Relaxed structures from a DFT study of a Si dangling bond (backed by two Ge and one Si) near the interface of HfO2/SiO2 on Si0.75Ge0.25(001) strained to Si

They can include metastable forms and reference structures, such as a clean host or a free molecule. Learned potentials proposed many of the starting structures, and made any amorphous part.

A reaction's end (Ge22H6Hf33O130Si100), relaxed in HSE06:
291
Lattice="10.8885 0 0 0 10.8885 0 1.0626 -0.3853 38.1647" pbc="T T T"
H 10.101 5.976 0.023
O 2.82 2.757 0.111
Si 4.032 3.841 0.246
O 8.282 8.147 0.167
Si 9.469 9.253 0.225
Si 1.58 1.732 0.344
Si 2.01 7.078 0.299
Si 4.071 9.406 0.317
Si 7.19 6.978 0.416
Si 7.454 1.752 0.531
Si 9.069 3.505 0.534
Si 0.242 8.126 1.52
Ge 2.806 0.052 1.578
Si 5.641 2.747 1.642
Si 3.053 5.499 1.641
Si 8.495 0.019 1.663
Ge 5.57 8.166 1.655
Ge 10.926 2.733 1.774
Ge 8.26 5.362 1.757
Si 4.266 1.362 2.974
Ge 1.532 4.202 2.996
Si 9.791 6.768 2.969
Si 1.495 9.511 2.996
Ge 7.003 9.591 2.997
Si 4.312 6.789 3.127
Si 9.743 1.274 3.192
Si 6.88 4.069 3.161
Si 5.593 0.025 4.391
Ge 2.901 2.731 4.371
Si 8.325 2.698 4.439
Si 0.18 5.491 4.444
Ge 8.387 8.135 4.362
Si 2.892 8.187 4.382
Si 5.623 5.458 4.534
Si 0.235 10.83 4.49
Si 1.564 1.357 5.817
Si 6.956 1.353 5.764
Si 4.231 4.094 5.8
Si 9.714 4.081 5.787
Si 1.545 6.84 5.761
Si 7.022 6.813 5.836
Si 4.266 9.533 5.781
Si 9.721 9.502 5.786
Ge 8.336 -0.011 7.144
Si 2.947 0.032 7.172
Ge 5.59 2.705 7.151
Si 11.075 2.721 7.168
Ge 2.882 5.472 7.171
Si 8.392 5.458 7.178
Ge 11.051 8.133 7.178
Si 5.639 8.181 7.173
Si 9.717 1.358 8.531
Ge 6.979 4.107 8.545
Si 4.298 6.809 8.55
Ge 1.552 9.556 8.546
Si 4.273 1.358 8.593
Si 1.52 4.093 8.555
Si 9.704 6.785 8.606
Si 6.988 9.523 8.568
Si 5.673 0.017 9.936
Si 11.017 -0.009 9.911
Si 2.929 2.784 9.902
Si 5.612 5.458 9.945
Si 8.342 8.173 9.944
Ge 8.339 2.687 9.953
Si 11.077 5.436 9.954
Ge 2.946 8.166 9.959
Si 1.533 1.385 11.128
Si 9.684 4.103 11.285
Si 1.544 6.796 11.328
Si 6.965 6.819 11.283
Si 4.358 9.552 11.29
Si 6.982 1.33 11.399
Si 4.29 4.104 11.356
Si 9.677 9.533 11.35
Ge 2.941 0.099 12.504
Ge 11.038 2.646 12.543
Si 2.964 5.528 12.7
Ge 8.314 5.467 12.687
Ge 5.668 8.18 12.748
Si 11.078 8.171 12.676
Si 8.32 -0.037 12.795
Si 5.641 2.721 12.758
Ge 1.549 4.064 13.875
Si 1.629 9.584 13.869
Si 4.27 1.321 14.072
Si 9.75 1.305 14.063
Si 9.724 6.841 14.07
Si 6.965 4.093 14.151
Si 4.224 6.901 14.186
Ge 7.021 9.51 14.346
Si 2.624 2.493 15.224
Si 10.896 5.2 15.217
Si 0.533 0.167 15.291
Si 8.689 2.958 15.308
Si 3.245 8.761 15.342
Si 5.831 5.748 15.445
Si 5.039 10.405 15.388
Si 8.24 7.822 15.625
O 1.551 1.368 15.723
O 9.792 4.092 15.773
O 7.053 6.739 15.879
H 0.766 5.804 16.33
O 8.154 2.194 16.65
O 3.047 3.29 16.572
O 11.184 10.241 16.699
H 5.275 -0.056 16.796
O 2.468 8.648 16.815
O 5.118 5.39 16.866
O 8.891 8.06 17.119
Si 1.271 9.361 17.669
Si 2.582 3.375 18.115
O 6.465 3.535 18.061
Si 7.855 2.711 18.151
O 1.063 3.977 18.231
O 10.037 5.909 18.165
Si 5.308 4.64 18.273
Si 9.786 7.496 18.357
O 11.215 8.249 18.366
O 9.219 3.47 18.63
O 2.664 1.9 18.741
O 3.819 4.209 18.78
Si 10.497 4.484 18.803
O 1.956 10.261 18.826
O 7.467 1.49 19.111
O 5.938 5.564 19.446
Si 2.054 0.75 19.675
O 9.016 7.745 19.789
O 11.439 1.255 20.045
O 6.66 10.072 20.129
Si 7.526 0.543 20.403
O 10.71 4.711 20.375
O 9.116 0.249 20.61
O 2.916 0.574 21.023
Si 6.375 5.185 20.96
Si 10.381 1.023 21.215
O 7.815 4.531 21.243
Si 9.194 7.983 21.384
Hf 5.993 8.793 21.453
O 5.27 4.162 21.594
O 6.371 6.657 21.66
O 7.06 1.21 21.788
O 3.242 5.762 21.83
O 10.354 8.94 21.775
Hf 9.704 4.457 21.986
O 4.15 8.229 22.04
O 10.026 2.407 22.057
O 9.312 6.569 22.228
O 7.847 8.554 22.198
O 2.847 3.15 22.33
O 1.555 7.708 22.31
Si 3.88 4.372 22.353
O 11.037 0.275 22.495
Si 3.013 7.191 22.531
O 5.411 10.257 22.733
Hf 3.131 1.036 22.931
O 11.271 4.803 23.307
Hf 0.696 9.236 23.29
O 2.592 9.96 23.442
Hf 7.572 6.633 23.484
Hf 6.574 0.848 23.678
O 4.886 1.936 23.729
O 1.581 1.82 23.878
O 3.836 4.602 24.007
O 6.465 5.008 23.984
Hf 10.433 1.543 24.11
O 8.849 4.864 24.105
O 8.402 1.983 24.159
O 3.346 7.213 24.203
O 5.876 7.607 24.205
Hf 1.839 3.83 24.333
Hf 4.442 9.194 24.283
O 11.458 7.828 24.819
Hf 10.422 6.032 24.886
O 8.725 7.438 24.939
O 10.639 10.612 24.894
O 6.219 10.155 25.048
Hf 5.038 5.917 25.148
O 3.71 0.331 25.224
Hf 7.495 3.607 25.173
O 11.002 3.064 25.417
O 1.373 5.484 25.611
O 6.57 1.677 25.682
Hf 4.534 2.188 25.862
O 2.711 3.007 26.049
O 5.581 4.007 26.09
Hf 2.153 7.316 26.167
O 3.706 8.774 26.183
O 6.698 6.266 26.486
O 3.751 6.026 26.666
O 8.61 9.765 26.678
O 9.787 5.997 26.764
Hf 6.827 -0.244 26.907
Hf 8.302 7.578 26.938
Hf 10.528 10.427 26.947
O 1.458 0.772 27.015
O 1.28 9.119 27.03
O 7.985 3.752 27.067
Hf 3.02 10.47 27.067
O 9.931 1.455 27.2
Hf 0.938 2.71 27.317
O 4.691 0.899 27.503
O 6.505 8.823 27.711
Hf 6.512 4.917 28.055
O 1.941 6.899 28.224
O 9.976 7.931 28.18
O 7.261 1.139 28.336
O 10.387 3.913 28.358
Hf 8.874 2.497 28.536
O 2.243 3.784 28.477
O 4.91 3.681 28.629
Hf 3.38 5.468 28.648
O 8.027 6.171 28.704
Hf 9.959 5.856 28.906
O 5.22 6.397 29
O 2.771 9.717 29.028
O 10.623 10.326 29.027
Hf 0.833 8.508 29.133
Hf 5.599 1.881 29.359
O 0.924 1.867 29.517
Hf 5.776 8.334 29.54
O 7.301 3.462 29.567
O 5.409 10.485 29.802
O 3.734 1.508 30.053
O 11.069 6.934 30.271
O 9.269 1.866 30.423
Hf 2.359 2.97 30.36
O 2.897 5.106 30.532
O 7.388 8.22 30.523
Hf 10.896 0.482 30.739
Hf 3.613 10.368 30.674
O 9.552 4.641 30.918
O 4.417 8.48 31.039
O 0.906 9.354 31.041
O 5.861 2.49 31.404
Hf 7.937 3.231 31.556
O 1.952 0.842 31.756
O 1.072 3.683 31.825
Si 10.592 4.489 32.134
Si 7.727 8.406 32.088
O 3.52 3.386 32.214
O 7.088 4.915 32.241
O 9.182 7.838 32.348
Hf 11.172 7.862 32.301
O 9.887 0.099 32.434
O 2.409 7.214 32.425
O 7.479 9.948 32.475
Hf 2.527 5.186 32.611
Si 4.836 2.596 32.673
O 7.822 1.701 32.795
O 11.253 5.806 32.778
O 3.228 9.838 32.845
O 6.52 7.587 32.902
O 4.255 1.119 33.039
Si 8.42 0.243 33.086
Si 2.751 0.468 33.144
O 4.75 5.949 33.082
Hf 4.085 7.952 33.097
O 9.784 3.576 33.241
Si 6.395 5.937 33.242
O 5.428 3.305 34.016
O 11.172 8.742 34.083
O 1.924 0.77 34.46
O 2.493 5.206 34.572
O 8.269 0.051 34.707
O 7.205 5.845 34.655
Si 9.99 3.412 34.9
O 3.485 7.623 34.965
O 11.519 2.871 35.241
O 8.803 2.474 35.427
O 9.635 4.886 35.445
O 9.294 7.437 35.411
O 3.489 2.509 35.498
Si 5.112 2.77 35.54
Si 10.776 8.139 35.515
Si 1.959 1.933 35.598
Si 8.499 6.046 35.626
Si 2.505 6.466 35.577
Si 7.809 1.218 35.722
O 6.2 1.548 35.657
O 11.884 7.005 35.817
O 5.439 3.746 36.807
O 10.82 9.173 36.795
O 1.863 1.229 37.051
O 2.887 5.901 37.053
O 7.869 5.982 37.118
O 8.101 0.751 37.23
H 10.577 3.474 37.344
H 5.795 9.607 37.288
H 11.302 5.773 37.48
O 4.018 7.936 37.996

A reaction's end (Ge22H6Hf33O130Si100), relaxed in HSE06:
291
Lattice="10.8885 0 0 0 10.8885 0 1.0626 -0.3853 38.1647" pbc="T T T"
H 10.096 5.969 0.029
O 2.819 2.75 0.116
O 8.279 8.141 0.172
Si 9.468 9.246 0.23
Si 1.579 1.725 0.35
Si 4.031 3.834 0.252
Si 2.008 7.07 0.305
Si 4.069 9.399 0.323
Si 7.188 6.971 0.421
Si 7.453 1.745 0.536
Si 9.068 3.498 0.539
Si 0.24 8.119 1.525
Ge 2.804 0.044 1.583
Si 5.64 2.74 1.647
Si 3.052 5.492 1.647
Si 8.494 0.012 1.669
Ge 5.569 8.159 1.661
Ge 10.924 2.725 1.78
Ge 8.259 5.355 1.762
Si 4.265 1.355 2.979
Ge 1.531 4.195 3.001
Si 9.79 6.76 2.974
Si 1.493 9.504 3.001
Ge 7.001 9.584 3.002
Si 4.31 6.782 3.132
Si 9.742 1.267 3.198
Si 6.878 4.062 3.166
Si 5.592 0.018 4.396
Ge 2.9 2.724 4.377
Si 8.323 2.691 4.444
Si 0.179 5.484 4.449
Ge 8.386 8.128 4.367
Si 2.89 8.18 4.388
Si 5.621 5.451 4.539
Si 0.233 10.823 4.495
Si 6.954 1.346 5.769
Si 1.563 1.35 5.822
Si 4.229 4.086 5.805
Si 9.712 4.074 5.793
Si 1.543 6.832 5.766
Si 7.02 6.806 5.841
Si 4.264 9.526 5.786
Si 9.719 9.495 5.792
Ge 8.334 -0.018 7.149
Si 2.946 0.025 7.177
Ge 5.588 2.698 7.156
Si 11.074 2.714 7.173
Ge 2.88 5.465 7.177
Si 8.39 5.45 7.184
Ge 11.049 8.126 7.184
Si 5.637 8.174 7.178
Si 9.715 1.351 8.536
Si 4.271 1.351 8.598
Si 1.519 4.086 8.56
Ge 6.978 4.1 8.55
Si 4.297 6.801 8.555
Si 9.703 6.777 8.611
Ge 1.55 9.549 8.551
Si 6.987 9.516 8.573
Si 5.671 0.01 9.941
Si 11.015 -0.016 9.916
Si 2.927 2.777 9.907
Si 5.611 5.451 9.95
Si 8.341 8.165 9.949
Ge 8.337 2.68 9.958
Si 11.075 5.429 9.959
Ge 2.944 8.159 9.964
Si 1.532 1.378 11.133
Si 9.682 4.096 11.29
Si 1.542 6.789 11.333
Si 6.963 6.812 11.288
Si 4.356 9.545 11.295
Si 6.98 1.323 11.404
Si 4.289 4.096 11.361
Si 9.676 9.526 11.355
Ge 2.939 0.092 12.509
Ge 11.037 2.638 12.547
Si 2.962 5.521 12.705
Ge 8.312 5.46 12.692
Si 11.076 8.163 12.681
Si 8.318 -0.044 12.8
Si 5.639 2.714 12.763
Ge 5.666 8.172 12.753
Ge 1.547 4.056 13.88
Si 1.627 9.577 13.874
Si 4.268 1.313 14.077
Si 9.748 1.298 14.067
Si 9.722 6.833 14.075
Si 6.964 4.086 14.156
Si 4.222 6.893 14.191
Ge 7.019 9.502 14.351
Si 2.623 2.486 15.229
Si 10.894 5.192 15.222
Si 0.531 0.16 15.295
Si 8.688 2.951 15.313
Si 3.243 8.754 15.346
Si 5.829 5.74 15.45
Si 5.037 10.398 15.393
Si 8.238 7.814 15.63
O 1.549 1.361 15.727
O 9.79 4.085 15.777
O 7.051 6.732 15.884
H 0.765 5.796 16.335
O 3.045 3.283 16.576
O 8.153 2.186 16.655
O 11.182 10.234 16.703
H 5.273 -0.063 16.801
O 2.466 8.64 16.82
O 5.116 5.383 16.871
O 8.889 8.053 17.123
Si 1.27 9.353 17.674
Si 2.581 3.367 18.119
O 6.465 3.528 18.064
Si 7.854 2.704 18.156
O 1.062 3.969 18.235
O 10.036 5.902 18.17
Si 5.307 4.632 18.278
Si 9.785 7.488 18.361
O 11.213 8.242 18.371
O 9.218 3.462 18.635
O 2.662 1.892 18.745
O 3.818 4.201 18.785
Si 10.496 4.477 18.807
O 1.955 10.254 18.831
O 7.465 1.484 19.116
O 5.936 5.557 19.451
Si 2.052 0.742 19.679
O 9.014 7.737 19.794
O 11.438 1.248 20.049
O 6.658 10.064 20.134
Si 7.524 0.536 20.407
O 10.709 4.704 20.379
O 9.115 0.242 20.613
O 2.915 0.567 21.026
Si 6.374 5.178 20.965
Si 10.38 1.016 21.219
O 7.814 4.523 21.247
Si 9.192 7.975 21.389
Hf 5.992 8.786 21.457
O 5.269 4.154 21.598
O 6.369 6.649 21.665
O 7.059 1.203 21.793
O 3.24 5.754 21.834
O 10.352 8.933 21.779
Hf 9.703 4.45 21.99
O 4.149 8.222 22.045
O 10.025 2.4 22.061
O 9.31 6.562 22.233
O 7.845 8.546 22.203
O 2.845 3.142 22.334
O 1.553 7.7 22.315
Si 3.879 4.364 22.358
O 11.035 0.268 22.499
Si 3.012 7.184 22.536
O 5.409 10.25 22.737
Hf 3.13 1.029 22.935
O 11.27 4.795 23.311
Hf 0.695 9.229 23.294
O 2.591 9.953 23.446
Hf 7.571 6.625 23.488
Hf 6.573 0.841 23.683
O 4.885 1.929 23.733
O 1.58 1.812 23.882
O 3.834 4.595 24.012
O 6.464 5 23.988
Hf 10.432 1.536 24.113
O 8.848 4.856 24.11
O 8.4 1.975 24.164
O 3.344 7.205 24.208
O 5.875 7.599 24.209
Hf 1.837 3.822 24.337
Hf 4.44 9.186 24.288
O 11.457 7.821 24.824
Hf 10.42 6.025 24.89
O 8.723 7.431 24.944
O 10.638 10.605 24.898
O 6.217 10.147 25.052
O 3.709 0.323 25.229
Hf 7.493 3.599 25.177
Hf 5.037 5.909 25.153
O 11.001 3.057 25.421
O 1.371 5.477 25.616
O 6.569 1.669 25.687
Hf 4.532 2.18 25.867
O 2.709 2.999 26.053
O 5.58 3.999 26.095
Hf 2.152 7.308 26.172
O 3.705 8.766 26.187
O 6.696 6.259 26.491
O 3.75 6.019 26.67
O 8.609 9.758 26.683
O 9.786 5.99 26.768
Hf 6.826 -0.251 26.912
Hf 8.301 7.57 26.943
O 1.456 0.765 27.02
O 1.279 9.112 27.034
Hf 10.527 10.42 26.952
O 7.983 3.744 27.072
Hf 3.018 10.462 27.072
O 9.93 1.448 27.205
Hf 0.937 2.703 27.322
O 4.69 0.891 27.508
O 6.503 8.815 27.716
Hf 6.511 4.909 28.06
O 1.94 6.892 28.228
O 9.974 7.923 28.185
O 7.26 1.132 28.34
O 10.385 3.905 28.363
Hf 8.872 2.489 28.54
O 2.242 3.777 28.482
O 4.909 3.674 28.635
Hf 3.379 5.46 28.653
O 8.026 6.163 28.708
Hf 9.958 5.849 28.91
O 5.219 6.39 29.005
O 2.77 9.709 29.033
O 10.622 10.318 29.032
Hf 0.831 8.5 29.138
Hf 5.598 1.874 29.364
O 0.923 1.86 29.522
Hf 5.774 8.327 29.545
O 7.3 3.455 29.572
O 5.407 10.478 29.807
O 3.732 1.501 30.058
O 11.068 6.926 30.276
O 9.268 1.858 30.428
Hf 2.358 2.962 30.365
O 2.895 5.099 30.537
O 7.387 8.213 30.529
Hf 10.895 0.475 30.744
Hf 3.611 10.361 30.679
O 9.551 4.634 30.923
O 4.416 8.473 31.044
O 0.904 9.347 31.045
O 5.86 2.482 31.409
Hf 7.936 3.224 31.561
O 1.951 0.835 31.761
O 1.071 3.675 31.83
Si 10.59 4.481 32.139
Si 7.726 8.399 32.094
O 3.519 3.379 32.219
O 7.087 4.907 32.246
Hf 11.171 7.855 32.306
O 9.886 0.091 32.439
O 2.408 7.207 32.43
O 9.18 7.83 32.352
O 7.478 9.941 32.48
Hf 2.526 5.179 32.616
Si 4.835 2.589 32.678
O 7.821 1.694 32.8
O 11.252 5.799 32.783
O 6.519 7.58 32.907
O 3.227 9.83 32.85
O 4.254 1.111 33.044
Si 8.419 0.235 33.091
Si 2.749 0.46 33.149
O 4.749 5.942 33.087
Hf 4.084 7.945 33.103
O 9.783 3.569 33.246
Si 6.394 5.93 33.247
O 5.427 3.298 34.021
O 11.171 8.735 34.088
O 1.923 0.763 34.465
O 2.493 5.199 34.577
O 8.269 0.043 34.712
O 7.203 5.838 34.66
Si 9.988 3.404 34.905
O 3.485 7.615 34.971
O 11.518 2.863 35.246
O 8.802 2.467 35.432
O 9.634 4.878 35.45
O 9.293 7.43 35.417
O 3.488 2.502 35.503
Si 5.111 2.763 35.545
Si 10.775 8.132 35.52
Si 1.957 1.925 35.603
Si 8.498 6.038 35.631
Si 2.504 6.459 35.582
Si 7.808 1.211 35.727
O 6.199 1.541 35.663
O 11.884 6.998 35.821
O 5.438 3.738 36.812
O 10.819 9.166 36.8
O 1.862 1.222 37.057
O 2.885 5.893 37.058
O 7.867 5.975 37.123
O 8.1 0.744 37.235
H 10.577 3.467 37.35
H 5.794 9.6 37.293
H 11.301 5.769 37.486
O 4.016 7.929 38.001
